Relaxed structures: amorphous Mo58Cu23Zr19

A learned potential made each cell by melting and quenching, and DFT then relaxed it at 0 K.

A cell of the glass, with its volume free (Cu22Mo57Zr19), relaxed in r2SCAN:
98
Lattice="11.7266 0 0 0 11.7266 0 0 0 11.7266" pbc="T T T"
Mo 3.071 7.739 0.014
Mo 4.497 2.746 0.084
Mo 2.1 10.227 0.092
Mo 4.773 0.086 0.165
Mo 7.092 1.752 0.219
Mo 8.751 3.679 0.35
Mo 4.917 9.342 0.636
Zr 9.871 0.997 0.811
Mo 5.761 6.687 1.044
Cu 11.456 3.438 1.07
Zr 0.221 7.837 1.141
Mo 2.331 2.819 1.265
Mo 1.719 5.244 1.483
Mo 9.536 9.477 1.483
Mo 6.564 4.232 1.588
Zr 7.28 11.084 1.673
Mo 2.684 0.366 1.849
Cu 0.204 11.058 1.829
Zr 8.717 6.599 1.951
Cu 11.142 5.403 2.528
Mo 3.466 7.127 2.54
Mo 2.403 9.516 2.593
Cu 4.784 10.804 2.734
Mo 4.264 4.69 2.816
Mo 6.484 8.738 2.769
Mo 0.52 1.747 2.883
Mo 7.56 1.74 3.139
Zr 4.812 1.886 3.068
Zr 9.634 3.287 3.278
Cu 11.473 9.234 3.286
Mo 6.113 6.451 3.715
Cu 1.175 6.867 3.68
Zr 9.864 0.006 3.833
Mo 8.683 8.842 3.924
Zr 1.678 4.221 4.122
Cu 10.623 7.094 4.179
Mo 6.904 3.949 4.289
Mo 0.979 11.393 4.384
Cu 4.599 8.903 4.503
Mo 6.704 11.195 4.547
Cu 8.503 6.137 4.656
Mo 1.883 8.933 4.989
Zr 3.635 11.355 4.984
Cu 10.642 4.859 5.122
Mo 0.072 2.257 5.337
Mo 4.605 4.03 5.441
Zr 3.597 6.645 5.602
Cu 6.776 8.303 5.745
Zr 10.964 9.309 5.768
Mo 2.697 2.082 5.93
Zr 8.198 1.674 6.15
Mo 5.332 1.761 6.143
Mo 8.553 10.288 6.088
Cu 6.543 5.907 6.181
Mo 0.691 6.249 6.412
Cu 8.547 4.517 6.466
Mo 10.6 0.439 6.717
Cu 3.515 9.353 6.859
Mo 1.247 11.264 6.863
Mo 2.126 4.333 7.137
Zr 9.611 7.042 7.122
Zr 5.903 10.746 7.107
Zr 10.809 3.526 7.517
Mo 1.084 8.452 7.631
Cu 6.716 3.589 7.682
Cu 5.278 7.972 7.707
Cu 3.549 0.386 7.813
Cu 5.01 5.459 7.87
Cu 8.257 11.664 8.301
Mo 1.253 1.846 8.519
Mo 10.379 9.89 8.5
Zr 3.951 3.143 8.585
Mo 7.334 6.547 8.61
Mo 7.841 9.034 8.617
Mo 11.662 5.907 8.906
Zr 2.945 6.594 8.853
Mo 5.744 1.252 9.232
Mo 9.016 4.858 9.289
Mo 10.625 0.74 9.385
Mo 1.172 10.947 9.357
Zr 3.773 9.783 9.489
Mo 8.329 2.124 9.692
Mo 0.617 8.243 10.042
Mo 6.404 10.694 10.217
Mo 10.808 3.121 10.337
Mo 1.601 3.639 10.327
Zr 6.308 4.244 10.291
Mo 5.489 7.406 10.287
Mo 2.986 1.038 10.381
Mo 9.624 7.81 10.369
Mo 8.819 10.779 10.689
Cu 1.43 6.056 10.952
Cu 7.88 6.067 11.265
Mo 11.155 10.297 11.276
Mo 10.634 5.623 11.412
Cu 0.685 1.152 11.553
Mo 7.464 8.61 11.635
Mo 3.824 5.17 11.719

A cell of the glass, with its volume free (Cu24Mo59Zr19), relaxed in r2SCAN:
102
Lattice="11.8444 0 0 0 11.8444 0 0 0 11.8444" pbc="T T T"
Mo 1.199 6.213 0.123
Cu 9.603 7.837 0.111
Mo 6.884 11.247 0.066
Cu 9.615 10.235 0.331
Zr 4.105 0.6 0.439
Zr 5.9 7.175 0.394
Cu 7.613 4.541 0.573
Cu 9.368 2.568 0.699
Mo 11.797 3.545 0.71
Cu 5.216 4.145 0.849
Mo 2.697 3.791 0.919
Mo 11.329 0.683 1.099
Mo 1.864 10.793 1.279
Cu 7.408 9.299 1.55
Cu 8.173 6.752 1.595
Mo 4.629 9.472 1.701
Mo 1.526 7.87 1.883
Mo 10.991 6.533 2.022
Mo 3.62 6.395 2.118
Mo 1.795 1.898 2.295
Zr 9.006 11.781 2.342
Cu 4.47 2.402 2.404
Zr 7.29 2.434 2.386
Mo 6.076 11.715 2.408
Mo 9.449 4.58 2.467
Mo 1.045 4.721 2.632
Mo 11.528 10.079 2.645
Cu 9.294 8.74 2.809
Mo 3.599 11.566 3.008
Mo 10.799 2.425 3.075
Zr 6.201 5.184 3.172
Mo 6.131 7.98 3.381
Mo 0.789 0.204 3.84
Zr 2.501 9.12 3.924
Mo 8.742 6.486 4.058
Cu 7.407 10.31 4.051
Mo 3.342 4.283 4.246
Cu 1.667 6.496 4.3
Cu 5.561 2.63 4.489
Cu 3.258 1.663 4.564
Mo 4.171 6.67 4.629
Zr 11.275 7.817 4.584
Mo 8.003 0.933 4.825
Cu 1.157 2.844 4.779
Zr 11.191 4.711 4.831
Mo 10.05 10.533 4.789
Cu 5.386 0.179 4.956
Zr 8.144 3.773 5.118
Mo 10.535 1.267 5.391
Mo 8.303 8.536 5.565
Zr 5.212 9.32 5.636
Cu 3.1 11.212 5.575
Mo 0.473 10.27 5.748
Mo 6.711 6.623 6.016
Cu 1.251 0.945 6.311
Mo 5.232 4.498 6.28
Mo 2.183 5.153 6.51
Mo 9.561 5.921 6.529
Mo 1.959 8.285 6.482
Mo 6.507 1.771 6.736
Cu 8.644 11.262 6.894
Zr 3.476 2.214 7.149
Cu 4.125 6.977 7.087
Mo 10.524 8.869 7.156
Cu 5.033 11.448 7.334
Zr 0.05 3.203 7.366
Mo 0.152 6.429 7.472
Zr 8.999 2.294 7.702
Cu 2.307 11.187 7.798
Zr 11.134 0.032 7.943
Mo 7.115 9.41 7.884
Mo 7.179 4.726 7.978
Mo 8.493 7.397 8.235
Cu 3.923 9.351 8.153
Mo 3.935 4.737 8.55
Mo 0.612 9.38 8.679
Mo 5.821 2.67 8.856
Mo 10.016 4.881 8.894
Cu 1.504 1.423 8.95
Zr 5.641 7.239 9.124
Zr 7.052 0.1 9.166
Zr 2.287 7.33 9.247
Mo 9.542 10.003 9.345
Mo 4.055 0.505 9.553
Mo 11.071 7.127 9.781
Zr 1.171 4.364 9.877
Mo 10.988 2.392 10.249
Mo 8.251 3.257 10.248
Mo 8.121 6.206 10.396
Mo 5.128 9.964 10.418
Mo 2.287 10.726 10.364
Mo 3.823 2.957 10.505
Cu 5.97 4.78 10.451
Mo 11.641 11.538 10.635
Mo 7.672 9.016 10.677
Mo 9.172 0.638 10.872
Mo 3.574 5.688 11.196
Mo 1.562 1.55 11.469
Mo 6.42 2.088 11.464
Mo 10.165 5.189 11.583
Mo 3.286 8.521 11.628
Zr 0.145 8.994 11.585

A cell of the glass, with its volume free (Cu22Mo57Zr19), relaxed in r2SCAN:
98
Lattice="11.7097 0 0 0 11.7097 0 0 0 11.7097" pbc="T T T"
Zr 1.336 7.053 0.001
Cu 4.548 10.167 0.008
Cu 3.004 0.783 0.253
Mo 10.316 6.757 0.541
Cu 2.594 4.779 0.595
Mo 2.127 10.04 0.879
Mo 5.778 0.882 0.979
Mo 7.045 3.667 0.98
Mo 5.104 5.757 1.002
Mo 9.188 11.441 1.016
Mo 7.781 6.223 1.199
Mo 8.572 8.72 1.597
Mo 9.921 4.065 1.705
Mo 6.164 8.626 1.77
Zr 11.442 9.309 1.945
Zr 1.144 2.805 2.008
Cu 0.495 5.47 2
Zr 3.442 7.935 1.979
Mo 8.324 1.86 2.186
Mo 4.554 3.723 2.328
Cu 4.305 10.673 2.354
Cu 3.686 1.311 2.495
Mo 10.704 0.8 2.633
Mo 1.596 11.661 2.967
Mo 9.877 6.317 3.091
Mo 2.849 5.194 3.266
Mo 5.641 6.506 3.322
Cu 1.101 7.357 3.319
Zr 6.98 10.824 3.409
Mo 7.464 4.696 3.505
Cu 9.523 10.226 3.571
Zr 6.031 1.906 3.896
Mo 9.622 3.302 4.075
Mo 7.977 7.942 4.085
Cu 4.96 9.006 4.086
Mo 2.278 9.677 4.27
Mo 2.674 2.638 4.431
Cu 8.912 0.826 4.692
Mo 0.016 1.924 4.71
Zr 0.419 4.925 4.713
Cu 11.467 10.93 4.761
Mo 4.1 11.448 4.813
Mo 4.912 4.412 4.902
Cu 3.824 7.127 5.084
Zr 10.889 8.093 5.115
Mo 9.271 5.591 5.487
Cu 1.628 7.356 5.86
Zr 6.422 6.294 6.035
Mo 6.712 0.505 6.167
Zr 7.477 3.218 6.247
Zr 1.821 0.223 6.317
Mo 4.332 2.303 6.325
Zr 9.076 10.245 6.313
Zr 6.098 9.38 6.409
Mo 2.769 4.999 6.522
Cu 10.319 3.541 6.606
Cu 0.662 9.565 6.675
Cu 3.217 9.465 6.816
Mo 1.236 3.024 6.882
Zr 10.441 1.024 7.114
Mo 8.716 7.536 7.117
Mo 11.454 5.778 7.318
Mo 4.557 0.004 7.597
Mo 3.919 7.144 7.85
Mo 4.909 4.52 8.043
Mo 8.674 5.107 8.115
Mo 1.453 7.816 8.421
Mo 7.328 0.021 8.541
Mo 10.541 8.601 8.507
Mo 3.086 2.299 8.604
Mo 6.089 2.395 8.583
Mo 6.341 7.007 8.631
Cu 11.66 10.775 8.653
Cu 0.672 1.293 9.001
Mo 8.879 2.609 8.955
Mo 7.994 9.292 8.95
Mo 11.19 3.552 9.07
Mo 5.171 9.638 9.125
Zr 1.892 4.943 9.314
Zr 2.482 10.989 9.456
Mo 10.915 6.335 9.671
Mo 9.577 0.06 9.801
Mo 5.069 0.542 10.203
Mo 6.665 4.855 10.345
Mo 4.135 6.17 10.313
Mo 8.478 7.149 10.301
Mo 3.146 8.486 10.31
Cu 0.457 9.218 10.551
Cu 1.501 2.572 10.9
Mo 9.147 4.505 10.903
Mo 7.484 1.73 11.021
Mo 5.983 7.795 11.028
Zr 4.381 3.149 11.098
Cu 9.87 9.392 11.082
Zr 7.195 10.445 11.31
Cu 0.115 4.517 11.497
Mo 10.313 2.23 11.637
Zr 0.271 0.076 11.669

A cell of the glass, with its volume free (Cu24Mo59Zr19), relaxed in r2SCAN:
102
Lattice="11.8673 0 0 0 11.8673 0 0 0 11.8673" pbc="T T T"
Mo 0.657 2.733 0.115
Mo 2.056 8.779 0.149
Mo 10.432 1.076 0.443
Cu 3.732 6.896 0.554
Zr 5.428 9.065 0.588
Mo 3.229 1.46 0.725
Mo 5.761 0.117 0.797
Mo 8.155 11.057 0.782
Mo 9.354 6.008 0.881
Mo 5.923 2.652 0.972
Zr 0.729 6.065 1.056
Cu 7.958 8.154 1.327
Zr 6.06 5.438 1.425
Cu 10.653 10.531 1.439
Mo 3.128 10.885 1.454
Mo 8.242 1.775 1.595
Mo 10.862 3.334 1.891
Mo 0.869 9.389 2.119
Mo 1.797 3.216 2.397
Cu 10.381 8.156 2.462
Zr 0.705 0.666 2.566
Mo 8.424 4.216 2.684
Mo 3.076 5.739 2.706
Mo 3.174 8.33 2.765
Cu 9.813 0.199 2.989
Mo 4.149 3.515 3.013
Cu 10.533 5.813 3.012
Mo 4.193 0.979 3.085
Mo 5.632 7.772 3.078
Cu 8.125 6.688 3.269
Mo 5.343 10.255 3.27
Zr 8.386 9.656 3.522
Mo 7.179 0.321 3.591
Mo 6.492 2.769 3.687
Cu 0.724 5.044 3.713
Cu 0.495 7.352 3.699
Mo 2.574 10.66 4.025
Cu 6.028 5.274 4.187
Mo 9.225 2.309 4.333
Cu 0.106 2.792 4.345
Zr 11.521 10.167 4.546
Cu 2.378 3.902 4.993
Cu 10.484 4.587 5.02
Mo 9.996 7.293 5.034
Mo 2.22 1.192 5.164
Cu 1.932 8.373 5.151
Zr 3.743 6.303 5.333
Mo 4.638 11.843 5.546
Zr 6.95 7.464 5.633
Mo 4.418 9.109 5.628
Mo 9.275 11.864 5.561
Mo 4.646 3.041 5.762
Mo 6.9 10.61 5.911
Mo 6.814 1.65 6
Zr 8.048 4.407 5.961
Mo 11.474 1.205 6.166
Zr 0.736 5.617 6.386
Mo 9.226 9.236 6.415
Mo 2.049 10.565 6.609
Cu 5.643 5.177 6.731
Mo 11.863 8.343 6.898
Mo 1.544 2.645 7.244
Cu 10.888 3.731 7.312
Mo 9.706 6.362 7.328
Mo 8.919 1.772 7.481
Mo 11.1 10.903 7.529
Mo 2.358 7.677 7.633
Mo 3.866 1.272 7.709
Cu 4.873 7.332 7.779
Mo 6.821 9.133 7.894
Mo 4.235 10.002 7.925
Mo 6.222 0.258 8.14
Mo 6.426 3.072 8.172
Mo 1.287 0.266 8.42
Zr 3.704 4.501 8.484
Mo 8.666 11.177 8.572
Zr 7.189 6.198 8.664
Mo 9.921 8.617 8.866
Mo 8.852 3.914 8.952
Mo 1.091 4.1 9.349
Zr 0.006 6.519 9.34
Zr 10.964 1.855 9.426
Zr 1.055 9.47 9.396
Cu 5.847 8.233 9.96
Cu 3.571 8.373 9.964
Mo 2.293 2.056 10.057
Cu 9.385 6.329 10.191
Mo 6.404 10.731 10.206
Mo 4.989 1.82 10.299
Cu 4.842 6.187 10.427
Cu 2.343 6.379 10.411
Mo 10.439 11.031 10.429
Zr 3.611 11.192 10.444
Zr 7.918 1.425 10.535
Mo 6.169 4.056 10.462
Mo 8.22 9.103 10.789
Cu 10.937 4.549 11.073
Cu 7.239 6.664 11.303
Mo 0.834 11.58 11.551
Mo 8.518 3.961 11.668
Zr 10.757 8.439 11.65
Zr 3.388 4.165 11.833

A cell of the glass, with its volume free (Cu22Mo57Zr19), relaxed in r2SCAN:
98
Lattice="11.7023 0 0 0 11.7023 0 0 0 11.7023" pbc="T T T"
Mo 5.603 0.157 0.135
Mo 11.415 10.093 0.268
Cu 2.288 2.792 0.455
Cu 10.833 7.579 0.456
Zr 3.941 9.267 0.575
Mo 8.027 0.226 0.812
Mo 9.678 5.299 0.831
Mo 9.022 2.864 0.975
Mo 0.61 5.462 1.213
Cu 6.437 2.463 1.341
Mo 4.421 4.282 1.444
Cu 10.611 0.45 1.498
Mo 11.625 2.77 1.523
Mo 2.962 6.433 1.638
Zr 1.861 0.085 1.684
Mo 8.202 7.24 1.665
Cu 4.095 1.666 1.774
Mo 5.622 6.885 1.799
Mo 1.39 8.484 1.752
Cu 9.488 9.81 1.964
Zr 6.69 9.68 2.158
Mo 7.163 4.739 2.768
Cu 4.371 11.086 2.765
Mo 2 3.869 2.882
Cu 0.034 10.39 2.998
Cu 6.413 0.643 3.068
Zr 10.782 7.535 3.117
Cu 9.058 0.189 3.227
Mo 3.821 8.331 3.309
Mo 8.24 2.516 3.42
Zr 10.46 4.337 3.539
Mo 0.221 1.408 3.659
Mo 5.321 3.003 3.671
Cu 8.589 8.767 3.946
Mo 1.533 6.239 3.996
Mo 4.269 5.301 4.051
Cu 2.399 11.212 4.238
Mo 2.757 2.147 4.468
Zr 6.349 7.24 4.595
Cu 10.2 10.497 4.727
Cu 7.525 10.937 4.714
Cu 8.932 6.324 4.776
Zr 1.365 8.881 4.871
Mo 5.167 9.802 5.025
Mo 4.561 0.625 5.322
Cu 9.851 1.388 5.343
Mo 6.9 4.572 5.296
Mo 0.349 3.037 5.666
Mo 11.415 5.848 5.751
Zr 7.074 1.777 5.907
Mo 2.477 4.6 5.902
Mo 3.568 7.695 5.955
Cu 7.692 8.924 6.088
Zr 0.479 0.035 6.209
Cu 4.755 3.246 6.283
Zr 10.342 8.54 6.519
Zr 9.397 3.728 6.65
Mo 4.94 5.874 6.817
Mo 3.447 10.75 6.877
Mo 9.025 11.174 6.968
Mo 2.426 2.198 7.115
Mo 6.391 10.918 7.11
Mo 7.934 6.406 7.286
Mo 5.721 8.54 7.742
Zr 1.631 6.499 7.769
Mo 10.322 6.27 8.04
Zr 1.444 9.228 7.99
Mo 0.545 4.153 8.173
Mo 8.391 1.439 8.336
Mo 6.561 3.84 8.26
Zr 4.933 1.403 8.487
Mo 11.326 1.927 8.474
Mo 3.75 4.43 8.574
Mo 8.308 8.633 8.586
Mo 1.961 0.221 8.67
Zr 10.661 10.879 9.133
Mo 6.248 6.171 9.178
Mo 3.692 7.853 9.282
Mo 4.353 10.349 9.379
Cu 2.21 2.595 9.67
Zr 9.283 4.06 9.654
Mo 10.931 8.256 9.656
Zr 7.362 11.004 9.739
Cu 11.434 5.808 10.38
Mo 7.096 2.171 10.514
Mo 8.906 6.803 10.467
Mo 2.224 4.96 10.708
Mo 1.74 10.019 10.668
Mo 9.71 1.196 10.801
Cu 11.666 3.452 10.773
Mo 4.692 3.008 10.861
Mo 1.67 7.531 10.918
Zr 6.4 8.291 10.927
Mo 3.283 0.575 10.973
Mo 0.597 0.923 11.023
Mo 4.383 6.159 11.08
Cu 8.973 9.31 11.308
Zr 6.967 4.886 11.64

A cell of the glass, with its volume free (Cu24Mo59Zr19), relaxed in r2SCAN:
102
Lattice="11.8321 0 0 0 11.8321 0 0 0 11.8321" pbc="T T T"
Cu 9.97 8.482 0.09
Mo 9.068 1.325 0.311
Cu 1.373 0.225 0.484
Mo 5.245 10.203 0.618
Cu 11.725 2.057 0.741
Mo 0.312 4.593 0.668
Zr 8.066 10.325 0.842
Zr 4.08 7.164 1.116
Mo 10.698 11.282 1.199
Mo 6.362 0.934 1.318
Mo 9.912 3.64 1.53
Zr 1.103 7.598 1.457
Cu 10.548 6.515 1.643
Mo 2.441 2.614 1.684
Cu 6.656 5.87 1.791
Cu 4.63 4.441 1.95
Cu 8.467 7.627 1.908
Mo 7.284 3.229 2.138
Cu 1.203 10.157 2.193
Mo 3.427 11.776 2.271
Cu 2.321 5.195 2.434
Mo 6.104 8.451 2.453
Mo 10.601 9.06 2.653
Mo 0.405 0.672 2.898
Cu 8.768 5.4 2.866
Mo 4.742 2.083 3.038
Zr 9.044 0.785 3.122
Cu 6.057 11.021 3.14
Mo 0.242 3.123 3.195
Mo 3.521 9.464 3.162
Cu 4.967 6.235 3.58
Mo 8.208 9.506 3.699
Zr 0.074 5.707 3.783
Mo 6.405 4.232 4.284
Mo 7.278 6.849 4.319
Zr 2.86 7.21 4.395
Mo 2.425 1.802 4.482
Mo 9.817 7.319 4.461
Zr 9.422 3.628 4.638
Mo 3.39 4.149 4.559
Mo 0.569 8.713 4.56
Mo 1.664 11.153 4.592
Mo 6.815 1.578 4.686
Mo 5.573 8.799 5.041
Zr 10.523 10.631 5.143
Zr 4.413 11.546 5.178
Mo 11.491 1.479 5.491
Mo 7.349 10.92 5.526
Mo 0.651 3.711 5.974
Cu 3.005 9.332 5.961
Mo 4.748 2.482 6.094
Mo 8.93 1.116 6.335
Cu 8.397 5.579 6.442
Zr 5.389 5.464 6.515
Mo 11.171 6.018 6.524
Mo 2.303 5.639 6.603
Zr 8.087 8.358 6.629
Cu 10.723 8.569 6.734
Mo 7.381 3.137 6.833
Mo 1.897 1.118 6.874
Cu 1.26 7.898 6.987
Cu 0.961 10.341 7.062
Mo 10.177 3.535 7.43
Mo 5.416 9.301 7.53
Zr 6.156 0.424 7.718
Mo 2.976 3.518 7.65
Mo 3.732 7.461 7.748
Cu 3.444 11.005 7.663
Mo 9.103 10.592 7.835
Mo 10.975 0.206 7.931
Mo 0.313 2.358 8.655
Mo 9.881 6.13 8.692
Zr 6.721 6.827 8.935
Mo 5.688 3.203 8.963
Mo 8.052 4.364 9.044
Zr 0.876 5.191 9.028
Mo 3.744 1.565 9.099
Zr 11.625 8.634 9.104
Cu 2.432 9.187 9.086
Zr 8.729 1.477 9.321
Mo 3.918 5.343 9.394
Mo 8.993 8.305 9.534
Zr 1.543 11.594 9.608
Zr 7.061 10.043 9.799
Cu 4.456 10.785 9.809
Mo 4.597 8.151 10.279
Cu 9.893 10.71 10.432
Mo 10.656 3.595 10.496
Cu 11.198 0.884 10.617
Cu 2.058 7.317 10.647
Mo 6.261 0.824 10.681
Mo 1.896 2.782 10.797
Cu 11.414 6.66 10.991
Mo 5.813 5.249 11.195
Mo 7.573 3.216 11.428
Zr 8.846 5.783 11.527
Mo 0.399 9.693 11.532
Mo 3.761 0.697 11.613
Mo 4.72 3.017 11.571
Mo 2.759 4.936 11.702
Mo 6.705 7.772 11.719
Mo 2.883 9.784 11.827
